Relaxed surfaces of Au4HgSb12 (Im-3)

Miller indices refer to the conventional cell with roughly a = 9.8 Å. A slab's termination, or an adsorbate's site, needn't be the most stable one. Unless it was free, the lattice is the bulk crystal's, which may come from another functional.

A (110) slab (16 Au, 4 Hg and 48 Sb atoms), relaxed in RPBE with the first 34 atoms held:
68
Lattice="8.6416 0 0 -2.8805 16.2949 0 0 0 28.3918" pbc="T T F"
Sb 4.588 1.427 11.062
Sb 2.875 3.85 11.062
Sb -1.173 9.574 11.062
Sb 5.755 11.998 11.062
Au 7.201 2.037 12.104
Sb 6.934 4.903 12.112
Au 4.321 6.111 12.104
Sb 1.708 7.318 12.097
Au 1.44 10.184 12.104
Sb 1.173 13.051 12.112
Au -1.44 14.258 12.104
Sb 4.588 15.465 12.097
Sb 2.886 0.224 13.147
Sb 1.173 2.647 13.147
Sb 5.767 8.371 13.147
Sb 4.053 10.794 13.147
Sb -0.006 6.106 14.196
Sb 2.875 14.254 14.196
Sb 5.755 2.265 14.583
Sb 4.053 4.671 14.583
Sb -0.006 10.412 14.583
Sb -1.708 12.819 14.583
Hg 0 0 15.632
Au 4.321 0 15.632
Au 1.44 4.074 15.632
Au -1.44 8.147 15.632
Hg 2.881 8.147 15.632
Au 4.321 12.221 15.632
Sb 7.469 3.476 16.682
Sb 5.767 5.883 16.682
Sb 1.708 11.624 16.682
Sb 0.006 14.03 16.682
Sb 2.886 2.041 17.069
Sb 5.767 10.188 17.069
Hg 6.561 4.712 4.278
Hg 0.781 12.715 4.405
Sb 2.161 1.56 7.115
Sb 6.685 0.468 7.275
Sb 2.743 6.224 7.425
Sb 5.274 14.275 7.518
Sb 0.903 8.463 7.598
Au 4.182 0.256 8.495
Au 1.641 3.901 8.504
Au 7.149 7.881 8.873
Au 3.989 12.239 8.901
Sb -0.121 1.722 9.279
Sb -1.357 15.613 9.296
Sb 4.484 7.448 9.494
Sb 2.713 9.839 9.48
Sb 0.169 5.902 9.966
Sb 2.721 14.504 9.966
Sb 1.668 5.41 18.197
Sb -0.071 7.826 18.162
Sb 4.501 13.485 18.235
Sb 2.738 15.945 18.25
Sb 0.999 0.65 19.036
Au 7.079 1.901 19.039
Au 4.271 5.93 19.039
Au 1.276 10.114 18.951
Au -1.489 14.142 19.04
Sb 3.978 9.181 19.282
Sb -1.252 11.311 19.259
Sb 4.489 3.027 19.352
Sb -0.214 4.173 20.111
Sb 6.779 6.549 20.143
Sb 3.142 11.804 20.234
Sb 0.885 15.008 20.334
Sb 2.845 1.361 21.161

A (110) slab (16 Au, 4 Hg and 48 Sb atoms), relaxed in RPBE with the first 35 atoms held:
68
Lattice="8.6416 0 0 -2.8805 16.2949 0 0 0 28.3918" pbc="T T F"
Hg 6.561 4.712 3.028
Hg 0.781 12.715 3.155
Sb 2.161 1.56 5.865
Sb 6.685 0.468 6.025
Sb 2.743 6.224 6.175
Sb 0.903 8.463 6.348
Sb 5.274 14.275 6.268
Au 4.182 0.256 7.245
Au 1.641 3.901 7.254
Au 7.149 7.881 7.623
Au 3.989 12.239 7.651
Sb -0.121 1.722 8.029
Sb -1.357 15.613 8.046
Sb 4.484 7.448 8.244
Sb 2.713 9.839 8.23
Sb 0.169 5.902 8.716
Sb 2.721 14.504 8.716
Sb 4.588 1.427 9.812
Sb 2.875 3.85 9.812
Sb -1.173 9.574 9.812
Sb 5.755 11.998 9.812
Sb 1.708 7.318 10.847
Sb 4.588 15.465 10.847
Au 7.201 2.037 10.854
Sb 6.934 4.903 10.862
Au 4.321 6.111 10.854
Au 1.44 10.184 10.854
Sb 1.173 13.051 10.862
Au -1.44 14.258 10.854
Sb 2.886 0.224 11.897
Sb 1.173 2.647 11.897
Sb 5.767 8.371 11.897
Sb 4.053 10.794 11.897
Sb -0.006 6.106 12.946
Sb 2.875 14.254 12.946
Sb -0.099 10.348 13.211
Sb 5.697 2.249 13.333
Sb 3.993 4.638 13.27
Sb -1.786 12.754 13.257
Hg 5.694 16.242 14.323
Au 1.437 4.048 14.404
Hg 2.844 8.122 14.437
Au 7.177 8.146 14.4
Au 4.309 12.184 14.398
Au 1.412 16.271 14.391
Sb 1.665 11.571 15.231
Sb 5.737 5.891 15.35
Sb -0.021 13.961 15.284
Sb 7.445 3.503 15.401
Sb 2.807 1.934 15.856
Sb 5.692 10.162 15.917
Sb 1.652 5.409 16.922
Sb -0.081 7.836 16.887
Sb 4.5 13.471 16.947
Sb 2.726 15.926 16.96
Au 1.248 10.169 17.6
Au 7.048 1.891 17.744
Au 4.272 5.893 17.725
Au -1.473 14.117 17.704
Sb 0.955 0.596 17.816
Sb -1.263 11.317 18.021
Sb 4.448 2.982 18.077
Sb 3.887 9.183 18.078
Sb -0.252 4.172 18.814
Sb 6.75 6.547 18.85
Sb 3.07 11.846 18.937
Sb 0.877 14.959 19.028
Sb 2.845 1.303 19.909

A (110) slab (16 Au, 4 Hg and 48 Sb atoms), relaxed in RPBE with the first 35 atoms held:
68
Lattice="8.6416 0 0 -2.8805 16.2949 0 0 0 28.3918" pbc="T T F"
Sb 2.845 1.361 5.981
Sb 0.885 15.008 6.808
Sb 3.142 11.804 6.908
Sb -0.214 4.173 7.03
Sb 6.779 6.549 6.999
Sb 4.489 3.027 7.79
Sb 3.978 9.181 7.86
Sb -1.252 11.311 7.883
Sb 0.999 0.65 8.105
Au 7.079 1.901 8.102
Au 4.271 5.93 8.102
Au -1.489 14.142 8.102
Au 1.276 10.114 8.191
Sb 1.668 5.41 8.945
Sb 4.501 13.485 8.907
Sb 2.738 15.945 8.892
Sb -0.071 7.826 8.98
Sb 2.886 2.041 10.073
Sb 5.767 10.188 10.073
Sb 7.469 3.476 10.46
Sb 5.767 5.883 10.46
Sb 1.708 11.624 10.46
Sb 0.006 14.03 10.46
Hg 0 0 11.509
Au 4.321 0 11.509
Au 1.44 4.074 11.509
Au -1.44 8.147 11.509
Hg 2.881 8.147 11.509
Au 4.321 12.221 11.509
Sb 5.755 2.265 12.559
Sb 4.053 4.671 12.559
Sb -0.006 10.412 12.559
Sb -1.708 12.819 12.559
Sb -0.006 6.106 12.946
Sb 2.875 14.254 12.946
Sb 2.853 0.187 13.933
Sb 1.127 2.637 13.938
Sb 5.763 8.373 13.943
Sb 4.035 10.793 13.936
Au 7.212 2.044 15.015
Sb 7.001 4.87 15.037
Au 1.499 10.175 15.049
Sb 1.087 13.08 14.96
Au -1.485 14.331 15.038
Au 4.401 6.129 15.055
Sb 1.751 7.259 15.057
Sb 4.533 15.51 15.099
Sb 4.585 1.444 15.938
Sb 2.913 3.853 15.898
Sb -1.154 9.639 15.944
Sb 5.794 12.001 15.968
Sb 2.662 14.461 17.139
Sb 0.212 5.91 17.189
Sb 4.559 7.496 17.615
Sb 2.786 9.877 17.62
Sb -1.343 15.609 17.793
Sb -0.069 1.728 17.886
Au -1.407 7.972 18.182
Au 4.08 12.28 18.18
Au 4.182 0.246 18.527
Au 1.764 3.939 18.524
Sb 0.968 8.51 19.496
Sb 5.314 14.29 19.608
Sb 2.807 6.264 19.655
Sb 6.667 0.453 19.807
Sb 2.253 1.637 19.956
Hg 0.537 12.612 22.652
Hg 6.653 4.726 22.78

A (110) slab with OH added as an adsorbate (16 Au, 1 H, 4 Hg, 1 O and 48 Sb atoms), relaxed in RPBE with the first 35 atoms held:
70
Lattice="8.6416 0 0 -2.8805 16.2949 0 0 0 28.3918" pbc="T T F"
Hg 6.561 4.712 3.028
Hg 0.781 12.715 3.155
Sb 2.161 1.56 5.865
Sb 6.685 0.468 6.025
Sb 2.743 6.224 6.175
Sb 0.903 8.463 6.348
Sb 5.274 14.275 6.268
Au 4.182 0.256 7.245
Au 1.641 3.901 7.254
Au 7.149 7.881 7.623
Au 3.989 12.239 7.651
Sb -0.121 1.722 8.029
Sb -1.357 15.613 8.046
Sb 4.484 7.448 8.244
Sb 2.713 9.839 8.23
Sb 0.169 5.902 8.716
Sb 2.721 14.504 8.716
Sb 4.588 1.427 9.812
Sb 2.875 3.85 9.812
Sb -1.173 9.574 9.812
Sb 5.755 11.998 9.812
Sb 1.708 7.318 10.847
Sb 4.588 15.465 10.847
Au 7.201 2.037 10.854
Sb 6.934 4.903 10.862
Au 4.321 6.111 10.854
Au 1.44 10.184 10.854
Sb 1.173 13.051 10.862
Au -1.44 14.258 10.854
Sb 2.886 0.224 11.897
Sb 1.173 2.647 11.897
Sb 5.767 8.371 11.897
Sb 4.053 10.794 11.897
Sb -0.006 6.106 12.946
Sb 2.875 14.254 12.946
Sb -0.11 10.338 13.2
Sb 5.691 2.261 13.321
Sb 3.99 4.654 13.282
Sb -1.8 12.749 13.255
Hg 5.693 16.253 14.332
Au 4.298 0 14.404
Au 1.431 4.055 14.401
Hg 2.835 8.121 14.406
Au 7.173 8.148 14.41
Au 4.315 12.182 14.438
Sb 1.647 11.616 15.188
Sb -0.014 13.985 15.244
Sb 7.44 3.509 15.394
Sb 5.741 5.891 15.367
Sb 2.814 1.967 15.867
Sb 5.593 10.094 15.929
Sb 1.648 5.412 16.934
Sb -0.08 7.822 16.887
Sb 4.473 13.506 16.977
Sb 2.722 15.955 16.981
Au 1.295 10.127 17.595
Au 4.265 5.934 17.748
Au -1.495 14.212 17.721
Sb 0.949 0.663 17.842
Au 7.042 1.938 17.756
Sb -1.144 11.417 17.873
Sb 4.447 3.03 18.089
Sb 3.846 9.131 18.13
Sb -0.25 4.204 18.844
Sb 6.753 6.574 18.873
Sb 3.053 11.86 18.959
Sb 0.872 14.999 19.044
O -1.757 10.757 19.682
H 5.913 10.848 19.757
Sb 2.85 1.348 19.928

A (110) slab with OH added as an adsorbate (16 Au, 1 H, 4 Hg, 1 O and 48 Sb atoms), relaxed in RPBE with the first 35 atoms held:
70
Lattice="8.6416 0 0 -2.8805 16.2949 0 0 0 28.3918" pbc="T T F"
Sb 2.845 1.361 5.981
Sb 0.885 15.008 6.808
Sb 3.142 11.804 6.908
Sb -0.214 4.173 7.03
Sb 6.779 6.549 6.999
Sb 4.489 3.027 7.79
Sb 3.978 9.181 7.86
Sb -1.252 11.311 7.883
Sb 0.999 0.65 8.105
Au 7.079 1.901 8.102
Au 4.271 5.93 8.102
Au -1.489 14.142 8.102
Au 1.276 10.114 8.191
Sb 1.668 5.41 8.945
Sb 4.501 13.485 8.907
Sb 2.738 15.945 8.892
Sb -0.071 7.826 8.98
Sb 2.886 2.041 10.073
Sb 5.767 10.188 10.073
Sb 7.469 3.476 10.46
Sb 5.767 5.883 10.46
Sb 1.708 11.624 10.46
Sb 0.006 14.03 10.46
Hg 0 0 11.509
Au 4.321 0 11.509
Au 1.44 4.074 11.509
Au -1.44 8.147 11.509
Hg 2.881 8.147 11.509
Au 4.321 12.221 11.509
Sb 5.755 2.265 12.559
Sb 4.053 4.671 12.559
Sb -0.006 10.412 12.559
Sb -1.708 12.819 12.559
Sb -0.006 6.106 12.946
Sb 2.875 14.254 12.946
Sb 1.143 2.63 13.932
Sb 5.752 8.386 13.947
Sb 4.018 10.797 13.948
Sb 2.881 0.177 13.961
Au 7.222 2.06 15.024
Sb 7.003 4.878 15.037
Au 4.39 6.13 15.043
Sb 1.091 13.116 15
Au -1.491 14.323 15.008
Sb 1.731 7.257 15.076
Au 1.462 10.174 15.052
Sb 4.583 15.535 15.057
Sb 2.892 3.873 15.903
Sb 4.597 1.481 15.956
Sb -1.194 9.662 15.961
Sb 5.742 12.032 15.987
Sb 2.678 14.528 17.072
Sb 0.214 5.885 17.209
Sb 4.522 7.471 17.612
Sb 2.735 9.84 17.633
Sb -0.067 1.703 17.804
Au 3.914 12.283 18.116
Sb -1.171 15.727 18.075
Au 7.206 7.953 18.169
Au 1.702 3.843 18.529
Au 4.439 0.367 18.572
Sb 0.93 8.459 19.508
Sb 2.775 6.207 19.619
Sb 5.267 14.297 19.686
Sb 6.814 0.591 19.938
Sb 2.408 1.617 20.009
O 5.689 14.258 21.686
H 6.098 13.403 21.908
Hg 0.981 12.453 22.855
Hg 6.462 4.723 23.052

A (110) slab with O2H added as an adsorbate (16 Au, 1 H, 4 Hg, 2 O and 48 Sb atoms), relaxed in RPBE with the first 35 atoms held:
71
Lattice="8.6416 0 0 -2.8805 16.2949 0 0 0 28.3918" pbc="T T F"
Hg 6.561 4.712 3.028
Hg 0.781 12.715 3.155
Sb 2.161 1.56 5.865
Sb 6.685 0.468 6.025
Sb 2.743 6.224 6.175
Sb 0.903 8.463 6.348
Sb 5.274 14.275 6.268
Au 4.182 0.256 7.245
Au 1.641 3.901 7.254
Au 7.149 7.881 7.623
Au 3.989 12.239 7.651
Sb -0.121 1.722 8.029
Sb -1.357 15.613 8.046
Sb 4.484 7.448 8.244
Sb 2.713 9.839 8.23
Sb 0.169 5.902 8.716
Sb 2.721 14.504 8.716
Sb 4.588 1.427 9.812
Sb 2.875 3.85 9.812
Sb -1.173 9.574 9.812
Sb 5.755 11.998 9.812
Sb 1.708 7.318 10.847
Sb 4.588 15.465 10.847
Au 7.201 2.037 10.854
Sb 6.934 4.903 10.862
Au 4.321 6.111 10.854
Au 1.44 10.184 10.854
Sb 1.173 13.051 10.862
Au -1.44 14.258 10.854
Sb 2.886 0.224 11.897
Sb 1.173 2.647 11.897
Sb 5.767 8.371 11.897
Sb 4.053 10.794 11.897
Sb -0.006 6.106 12.946
Sb 2.875 14.254 12.946
Sb -0.115 10.335 13.199
Sb 5.689 2.263 13.318
Sb 3.985 4.656 13.281
Sb -1.803 12.746 13.252
Hg 5.69 16.265 14.328
Au 4.299 0.002 14.405
Au 1.428 4.053 14.404
Hg 2.834 8.1 14.436
Au 7.172 8.146 14.41
Au 4.312 12.186 14.437
Sb 1.639 11.619 15.194
Sb -0.019 13.986 15.241
Sb 7.435 3.507 15.39
Sb 5.737 5.889 15.363
Sb 2.811 1.964 15.87
Sb 5.593 10.099 15.925
Sb 1.65 5.4 16.941
Sb -0.079 7.806 16.884
Sb 4.468 13.517 16.965
Sb 2.719 15.962 16.981
Au 1.302 10.11 17.576
Au 4.271 5.914 17.749
Au -1.501 14.219 17.713
Sb 0.948 0.666 17.849
Au 7.043 1.944 17.76
Sb -1.141 11.422 17.816
Sb 4.444 3.02 18.094
Sb 3.869 9.167 18.166
Sb -0.246 4.197 18.857
Sb 6.753 6.565 18.872
Sb 3.057 11.856 18.939
Sb 0.867 15 19.041
O 6.606 10.669 19.551
Sb 2.849 1.346 19.937
O -1.171 11.089 20.684
H -0.735 10.239 20.888

A (110) slab with O2H added as an adsorbate (16 Au, 1 H, 4 Hg, 2 O and 48 Sb atoms), relaxed in RPBE with the first 35 atoms held:
71
Lattice="8.6416 0 0 -2.8805 16.2949 0 0 0 28.3918" pbc="T T F"
Hg 6.561 4.712 3.028
Hg 0.781 12.715 3.155
Sb 2.161 1.56 5.865
Sb 6.685 0.468 6.025
Sb 2.743 6.224 6.175
Sb 0.903 8.463 6.348
Sb 5.274 14.275 6.268
Au 4.182 0.256 7.245
Au 1.641 3.901 7.254
Au 7.149 7.881 7.623
Au 3.989 12.239 7.651
Sb -0.121 1.722 8.029
Sb -1.357 15.613 8.046
Sb 4.484 7.448 8.244
Sb 2.713 9.839 8.23
Sb 0.169 5.902 8.716
Sb 2.721 14.504 8.716
Sb 4.588 1.427 9.812
Sb 2.875 3.85 9.812
Sb -1.173 9.574 9.812
Sb 5.755 11.998 9.812
Sb 1.708 7.318 10.847
Sb 4.588 15.465 10.847
Au 7.201 2.037 10.854
Sb 6.934 4.903 10.862
Au 4.321 6.111 10.854
Au 1.44 10.184 10.854
Sb 1.173 13.051 10.862
Au -1.44 14.258 10.854
Sb 2.886 0.224 11.897
Sb 1.173 2.647 11.897
Sb 5.767 8.371 11.897
Sb 4.053 10.794 11.897
Sb -0.006 6.106 12.946
Sb 2.875 14.254 12.946
Sb -0.113 10.333 13.2
Sb -1.811 12.737 13.248
Sb 5.685 2.263 13.313
Sb 3.984 4.657 13.282
Hg 5.693 16.25 14.321
Au 1.425 4.047 14.4
Hg 2.839 8.116 14.411
Au 7.171 8.152 14.422
Au 4.304 12.175 14.439
Au 1.417 16.292 14.399
Sb 1.64 11.602 15.202
Sb -0.013 13.975 15.224
Sb 7.432 3.5 15.385
Sb 5.743 5.889 15.369
Sb 2.813 1.956 15.863
Sb 5.601 10.1 15.951
Sb 1.627 5.398 16.931
Sb -0.088 7.814 16.902
Sb 4.477 13.501 16.968
Sb 2.727 15.949 16.969
Au 1.288 10.126 17.622
Au 7.052 1.921 17.749
Au 4.243 5.903 17.734
Au -1.479 14.232 17.698
Sb 0.96 0.662 17.848
Sb -1.128 11.478 17.863
Sb 4.455 3.013 18.081
Sb 3.844 9.119 18.128
Sb -0.249 4.179 18.852
Sb 6.738 6.534 18.857
Sb 3.092 11.831 18.964
Sb 0.885 15.002 19.041
O -1.911 11.308 19.778
Sb 2.863 1.345 19.934
H 5.953 9.65 20.305
O -1.753 9.948 20.324

A (110) slab with O2H added as an adsorbate (16 Au, 1 H, 4 Hg, 2 O and 48 Sb atoms), relaxed in RPBE with the first 35 atoms held:
71
Lattice="8.6416 0 0 -2.8805 16.2949 0 0 0 28.3918" pbc="T T F"
Sb 2.845 1.361 5.981
Sb 0.885 15.008 6.808
Sb 3.142 11.804 6.908
Sb -0.214 4.173 7.03
Sb 6.779 6.549 6.999
Sb 4.489 3.027 7.79
Sb 3.978 9.181 7.86
Sb -1.252 11.311 7.883
Sb 0.999 0.65 8.105
Au 7.079 1.901 8.102
Au 4.271 5.93 8.102
Au -1.489 14.142 8.102
Au 1.276 10.114 8.191
Sb 1.668 5.41 8.945
Sb 4.501 13.485 8.907
Sb 2.738 15.945 8.892
Sb -0.071 7.826 8.98
Sb 2.886 2.041 10.073
Sb 5.767 10.188 10.073
Sb 7.469 3.476 10.46
Sb 5.767 5.883 10.46
Sb 1.708 11.624 10.46
Sb 0.006 14.03 10.46
Hg 0 0 11.509
Au 4.321 0 11.509
Au 1.44 4.074 11.509
Au -1.44 8.147 11.509
Hg 2.881 8.147 11.509
Au 4.321 12.221 11.509
Sb 5.755 2.265 12.559
Sb 4.053 4.671 12.559
Sb -0.006 10.412 12.559
Sb -1.708 12.819 12.559
Sb -0.006 6.106 12.946
Sb 2.875 14.254 12.946
Sb 1.137 2.626 13.927
Sb 5.75 8.387 13.946
Sb 2.886 0.18 13.96
Sb 4.025 10.808 13.958
Au 7.216 2.056 15.027
Sb 7.003 4.876 15.032
Au 4.392 6.126 15.039
Au 1.461 10.17 15.04
Sb 1.124 13.122 15.034
Au -1.47 14.322 15.008
Sb 1.733 7.257 15.073
Sb 4.584 15.532 15.056
Sb 2.888 3.875 15.898
Sb 4.59 1.486 15.963
Sb -1.184 9.641 15.961
Sb 5.783 12.028 15.983
Sb 2.703 14.558 17.11
Sb 0.215 5.885 17.201
Sb 4.517 7.449 17.611
Sb 2.721 9.807 17.621
Sb -0.107 1.744 17.8
Au 3.894 12.264 18.01
Sb -1.248 15.724 17.976
Au 7.197 7.937 18.168
Au 1.694 3.841 18.528
Au 4.392 0.385 18.598
Sb 0.925 8.436 19.504
Sb 2.776 6.188 19.624
Sb 5.343 14.351 19.693
Sb 6.797 0.624 19.931
Sb 2.32 1.584 20
O -2.051 14.592 21.372
O 5.848 14.055 22.54
H -2.235 13.281 22.751
Hg 6.808 5.03 22.916
Hg 1.326 12.264 22.929

A (310) slab (12 Au, 3 Hg and 36 Sb atoms), relaxed in RPBE:
51
Lattice="9.9785 0 0 -4.9893 15.7774 0 0 0 23.7465" pbc="T T F"
Hg 5.008 12.275 4.599
Sb 5.005 5.94 7.936
Sb -1.422 11.065 8.173
Sb 1.488 11.155 8.244
Sb 9.666 0.925 8.258
Sb -1.437 7.38 8.359
Sb 1.441 7.414 8.36
Au -2.789 15.729 8.381
Sb 6.541 2.144 8.935
Au 7.452 4.842 8.882
Au 2.523 4.9 8.862
Sb 3.58 2.269 8.973
Sb 1.528 13.964 9.194
Sb 0.002 3.693 9.262
Sb 5.004 8.474 9.322
Sb -1.341 13.724 9.427
Au -2.366 9.391 10.208
Au 2.401 9.394 10.228
Sb 5.002 15.655 10.968
Sb 3.549 4.863 11.538
Sb 6.469 4.863 11.549
Sb 3.47 1.184 11.726
Sb 6.524 1.179 11.7
Sb 0.014 9.981 11.67
Au 2.547 14.22 11.769
Hg -0.003 6.311 11.873
Sb -3.455 11.443 12.046
Sb 3.47 11.438 12.021
Au -2.442 14.18 11.977
Sb 0.014 2.641 12.076
Sb 3.549 7.759 12.209
Sb 6.469 7.759 12.197
Sb 0.012 12.744 12.778
Au 2.401 3.228 13.518
Au 7.612 3.231 13.538
Sb 3.649 14.676 14.319
Sb 5.004 4.148 14.424
Sb 0.002 8.929 14.485
Sb -3.461 14.435 14.553
Sb 3.58 10.353 14.774
Sb 6.541 10.477 14.811
Au 2.523 7.722 14.884
Au 7.452 7.78 14.865
Sb -1.437 5.241 15.388
Sb 1.441 5.208 15.386
Au 2.201 12.67 15.365
Sb 1.488 1.467 15.503
Sb -0.312 11.696 15.489
Sb 8.557 1.557 15.573
Sb 5.005 6.682 15.811
Hg 5.008 0.347 19.147

A (310) slab with OH added as an adsorbate (12 Au, 1 H, 3 Hg, 1 O and 36 Sb atoms), relaxed in RPBE with the first 27 atoms held:
53
Lattice="9.9785 0 0 -4.9893 15.7774 0 0 0 23.7465" pbc="T T F"
Hg 5.008 12.275 3.349
Sb 5.005 5.94 6.686
Sb -1.422 11.065 6.923
Sb 9.666 0.925 7.008
Sb 1.488 11.155 6.994
Sb -1.437 7.38 7.109
Sb 1.441 7.414 7.11
Au -2.789 15.729 7.131
Au 7.452 4.842 7.632
Au 2.523 4.9 7.612
Sb 6.541 2.144 7.685
Sb 3.58 2.269 7.723
Sb 1.528 13.964 7.944
Sb 0.002 3.693 8.012
Sb 5.004 8.474 8.072
Sb -1.341 13.724 8.177
Au -2.366 9.391 8.958
Au 2.401 9.394 8.978
Sb 5.002 15.655 9.718
Sb 3.549 4.863 10.288
Sb 6.469 4.863 10.299
Sb 0.014 9.981 10.42
Sb 3.47 1.184 10.476
Sb 6.524 1.179 10.45
Au 2.547 14.22 10.519
Hg -0.003 6.311 10.623
Au -2.442 14.18 10.727
Sb -0.005 2.634 10.805
Sb -3.448 11.438 10.818
Sb 3.468 11.444 10.795
Sb 3.565 7.77 10.949
Sb 6.47 7.763 10.932
Sb 0.01 12.753 11.513
Au 2.386 3.197 12.281
Au 7.611 3.248 12.31
Sb 4.981 4.186 13.135
Sb 3.643 14.679 13.072
Sb -0.024 8.984 13.247
Sb -3.463 14.4 13.305
Au 2.522 7.804 13.64
Au 7.435 7.787 13.601
Sb 3.57 10.407 13.556
Sb 6.58 10.489 13.577
Sb 1.272 5.32 13.828
Au 2.174 12.698 14.131
Sb 1.514 1.408 14.244
Sb -0.358 11.746 14.228
Sb 8.583 1.559 14.327
Sb 8.316 5.221 14.289
Sb 4.986 6.725 14.553
O 1.839 4.69 15.682
H 1.146 4.921 16.325
Hg 5.101 0.301 17.611

A (310) slab (12 Au, 3 Hg and 36 Sb atoms), relaxed in RPBE with the first 27 atoms held:
51
Lattice="9.9785 0 0 -4.9893 15.7774 0 0 0 23.7465" pbc="T T F"
Hg 5.008 12.275 3.349
Sb 5.005 5.94 6.686
Sb -1.422 11.065 6.923
Sb 9.666 0.925 7.008
Sb 1.488 11.155 6.994
Sb -1.437 7.38 7.109
Sb 1.441 7.414 7.11
Au -2.789 15.729 7.131
Au 7.452 4.842 7.632
Au 2.523 4.9 7.612
Sb 6.541 2.144 7.685
Sb 3.58 2.269 7.723
Sb 1.528 13.964 7.944
Sb 0.002 3.693 8.012
Sb 5.004 8.474 8.072
Sb -1.341 13.724 8.177
Au -2.366 9.391 8.958
Au 2.401 9.394 8.978
Sb 5.002 15.655 9.718
Sb 3.549 4.863 10.288
Sb 6.469 4.863 10.299
Sb 0.014 9.981 10.42
Sb 3.47 1.184 10.476
Sb 6.524 1.179 10.45
Au 2.547 14.22 10.519
Hg -0.003 6.311 10.623
Au -2.442 14.18 10.727
Sb 0.009 2.645 10.811
Sb -3.446 11.448 10.816
Sb 3.458 11.447 10.779
Sb 3.554 7.754 10.946
Sb 6.471 7.753 10.938
Sb 0.017 12.749 11.507
Au 2.386 3.229 12.26
Au 7.616 3.24 12.295
Sb 4.997 4.183 13.137
Sb 3.641 14.687 13.079
Sb 0.002 8.944 13.234
Sb -3.465 14.437 13.305
Sb 3.574 10.379 13.524
Au 2.518 7.742 13.614
Au 7.445 7.815 13.602
Sb 6.563 10.527 13.581
Sb 1.425 5.226 14.118
Sb -1.444 5.266 14.134
Sb 1.49 1.472 14.247
Sb -0.31 11.715 14.214
Au 2.214 12.682 14.155
Sb 8.561 1.568 14.328
Sb 5.003 6.727 14.531
Hg 5.095 0.302 17.627

A (310) slab with O2H added as an adsorbate (12 Au, 1 H, 3 Hg, 2 O and 36 Sb atoms), relaxed in RPBE with the first 27 atoms held:
54
Lattice="9.9785 0 0 -4.9893 15.7774 0 0 0 23.7465" pbc="T T F"
Hg 5.008 12.275 3.349
Sb 5.005 5.94 6.686
Sb -1.422 11.065 6.923
Sb 9.666 0.925 7.008
Sb 1.488 11.155 6.994
Sb -1.437 7.38 7.109
Sb 1.441 7.414 7.11
Au -2.789 15.729 7.131
Au 7.452 4.842 7.632
Au 2.523 4.9 7.612
Sb 6.541 2.144 7.685
Sb 3.58 2.269 7.723
Sb 1.528 13.964 7.944
Sb 0.002 3.693 8.012
Sb 5.004 8.474 8.072
Sb -1.341 13.724 8.177
Au -2.366 9.391 8.958
Au 2.401 9.394 8.978
Sb 5.002 15.655 9.718
Sb 3.549 4.863 10.288
Sb 6.469 4.863 10.299
Sb 0.014 9.981 10.42
Sb 3.47 1.184 10.476
Sb 6.524 1.179 10.45
Au 2.547 14.22 10.519
Hg -0.003 6.311 10.623
Au -2.442 14.18 10.727
Sb 0.042 2.635 10.805
Sb 3.466 11.436 10.797
Sb -3.446 11.45 10.835
Sb 3.567 7.754 10.932
Sb 6.474 7.768 10.943
Sb 0.025 12.755 11.501
Au 2.426 3.238 12.285
Au 7.646 3.208 12.301
Sb 5.049 4.197 13.14
Sb 3.657 14.661 13.069
Sb 0.038 8.997 13.247
Sb -3.447 14.413 13.304
Sb 3.584 10.376 13.546
Au 2.553 7.744 13.601
Au 7.459 7.885 13.63
Sb 6.59 10.568 13.619
Sb -1.229 5.382 13.796
Sb 1.51 1.457 14.248
Sb -0.293 11.762 14.227
Au 2.24 12.679 14.181
Sb 8.59 1.508 14.31
Sb 1.684 5.19 14.262
Sb 5.031 6.745 14.544
O -1.345 4.83 15.8
O 7.23 4.841 16.286
H 7.112 3.888 16.475
Hg 5.344 1.055 18.005
